Relaxed point defects in TlSbGe3Te5 (Cm)

Each is one defect in a periodic cell, named by the atoms that it adds and removes. Nearby atoms may have rearranged, and its site needn't be the most stable one. Unless it was free, the lattice is the bulk crystal's, which may come from another functional.

One Te vacancy (Ge18Sb6Te29Tl6), relaxed in r2SCAN+rVV10:
59
Lattice="1.8169 6.3925 9.4387 -1.8169 6.3925 -9.4387 -11.0591 0 19.1787" pbc="T T T"
Te -1.348 4.233 -2.76
Te -1.395 8.548 -2.849
Sb -3.278 6.38 -1.874
Tl -7.391 6.395 0.259
Te -2.186 2.189 1.197
Te -2.299 6.335 1.232
Te -2.153 10.572 1.224
Ge -3.992 4.215 1.783
Ge -3.948 8.518 1.781
Te -6.201 6.386 3.324
Ge -0.677 2.133 3.88
Ge -0.587 6.387 3.861
Ge -0.647 10.641 3.945
Te -2.993 4.267 4.939
Te -2.984 8.504 4.951
Ge -4.604 2.15 5.707
Ge -4.608 10.606 5.711
Ge -4.974 6.39 5.87
Te 0.421 6.382 6.538
Te -6.911 8.519 6.737
Te -6.945 4.284 6.756
Sb -1.513 4.263 7.498
Sb -1.492 8.509 7.519
Sb -8.716 6.402 7.747
Te -3.404 2.126 8.667
Te -3.417 6.389 8.728
Te -3.419 10.647 8.65
Tl -5.598 4.212 9.713
Tl -12.843 6.409 9.726
Tl -5.604 8.568 9.71
Te -7.935 6.399 10.714
Te -7.953 2.065 10.802
Te -7.937 10.726 10.827
Ge -2.051 6.409 11.204
Ge -9.67 4.206 11.256
Ge -9.672 8.6 11.283
Te -4.329 4.244 12.739
Te -4.328 8.525 12.742
Te -11.816 6.384 12.899
Ge -6.009 6.386 13.439
Ge -6.08 2.13 13.507
Ge -6.089 10.661 13.504
Te -8.542 4.314 14.439
Te -1.111 6.383 14.372
Te -8.548 8.459 14.437
Ge -10.306 6.391 15.194
Ge -10.265 10.597 15.203
Ge -10.247 2.189 15.256
Te -5.06 6.407 16.12
Sb -7.255 4.72 17.087
Sb -7.3 8.006 17.106
Te -8.972 10.577 18.135
Te -9.023 2.292 18.198
Tl -10.455 5.027 19.004
Tl -10.898 8.334 19.15
Ge -7.685 6.402 21.218
Te -10.008 4.216 22.247
Te -9.975 8.561 22.32
Te -6.747 6.39 23.837
